Relaxed structures from a DFT study of tBuCOOH adsorbed on bare RuO2(110)

They can include metastable forms and reference structures, such as a clean host or a free molecule. Learned potentials proposed many of the starting structures, and made any amorphous part.

A slab (C5H10O74Ru36, net moment 6.7 μB), relaxed in vdW-DF2 with the first 36 atoms held:
125
Lattice="11.6063 0 0 -4.2956 10.7821 0 0 0 30.942" pbc="T T F"
O 0 0 5.157
O 8.956 1.797 5.157
O 6.306 3.593 5.157
O 3.655 5.391 5.157
O 1.006 7.188 5.157
O -1.644 8.985 5.157
O 2.441 0.748 6.425
Ru 4.477 0.898 6.425
Ru 10.28 0.898 6.425
O 6.514 1.049 6.425
O -0.208 2.545 6.425
Ru 1.828 2.695 6.425
Ru 7.63 2.695 6.425
O 3.865 2.846 6.425
O 8.747 4.342 6.425
Ru -0.822 4.493 6.425
Ru 4.981 4.493 6.425
O 1.214 4.642 6.425
O 6.097 6.139 6.425
Ru 2.331 6.29 6.425
Ru 8.134 6.29 6.425
O -1.436 6.44 6.425
O 3.447 7.936 6.425
Ru -0.32 8.086 6.425
Ru 5.483 8.086 6.425
O 7.519 8.237 6.425
O 0.797 9.732 6.425
Ru -2.969 9.883 6.425
Ru 2.833 9.883 6.425
O 4.869 10.034 6.425
O 0 0 7.691
O 8.956 1.797 7.691
O 6.306 3.593 7.691
O 3.655 5.391 7.691
O 1.006 7.188 7.691
O -1.644 8.985 7.691
O 4.476 0.896 8.37
O 1.829 2.692 8.371
O -0.823 4.494 8.375
O 8.136 6.29 8.375
O 5.481 8.089 8.371
O 2.833 9.881 8.37
Ru 3.15 1.795 9.621
Ru 0.495 3.599 9.626
Ru -2.148 5.39 9.633
Ru 6.816 7.184 9.626
Ru 4.159 8.983 9.621
Ru 1.507 10.78 9.626
Ru 11.604 0.001 9.695
O 2.032 0.146 9.674
O 6.92 1.65 9.671
Ru 8.954 1.795 9.694
O -0.62 1.944 9.668
O 4.27 3.445 9.665
Ru 6.302 3.593 9.695
O 8.337 3.74 9.672
O 1.624 5.243 9.669
Ru 3.657 5.389 9.696
O 5.69 5.536 9.666
O -1.029 7.042 9.679
Ru 1.009 7.187 9.692
O 3.043 7.332 9.667
O 7.929 8.838 9.675
Ru -1.645 8.986 9.706
O 0.387 9.131 9.677
O 5.277 10.634 9.667
O 4.476 0.897 10.892
O 1.818 2.695 10.889
O -0.802 4.478 10.899
O 8.111 6.301 10.899
O 5.493 8.084 10.89
O 2.83 9.879 10.893
O 11.585 0.014 11.681
O 8.949 1.776 11.665
O 6.282 3.585 11.669
O 3.664 5.385 11.675
O 1.049 7.183 11.672
O -1.644 9.009 11.689
Ru 4.468 0.898 12.809
Ru 1.811 2.701 12.813
O 8.74 4.334 12.823
O -1.417 6.464 12.8
Ru 5.503 8.078 12.812
Ru 2.834 9.875 12.813
Ru -0.854 4.518 12.865
Ru 8.173 6.271 12.861
O 2.44 0.765 12.962
Ru 10.265 0.914 13.039
O 6.493 1.018 12.978
O -0.205 2.586 12.985
Ru 7.624 2.692 12.997
O 3.831 2.821 12.985
Ru 4.987 4.496 13.039
O 1.186 4.617 12.986
O 6.134 6.165 12.993
Ru 2.345 6.269 13.039
O 3.482 7.953 12.981
Ru -0.283 8.067 12.961
O 7.528 8.216 12.97
O 0.799 9.745 12.965
Ru -3.003 9.901 12.987
O 4.856 9.997 12.982
O 11.583 0.016 14.122
O 8.94 1.799 14.149
O 6.309 3.59 14.137
O 1.024 7.177 14.109
O 3.662 5.386 14.172
O -1.626 8.995 14.335
O -1.193 4.73 14.963
O 8.554 6.1 14.971
H -2.035 8.396 14.985
C 9.454 5.361 15.536
H 8.701 3.078 16.785
H 7.347 4.22 16.802
C 9.319 5.173 17.064
C 8.317 3.989 17.249
H -0.521 3.889 17.28
H 7.771 6.712 17.317
H -0.189 5.607 17.522
H -2.184 7.305 17.565
C -0.92 4.814 17.694
C 8.75 6.456 17.72
H 8.175 3.803 18.317
H -1.044 4.689 18.773
H 8.653 6.299 18.797
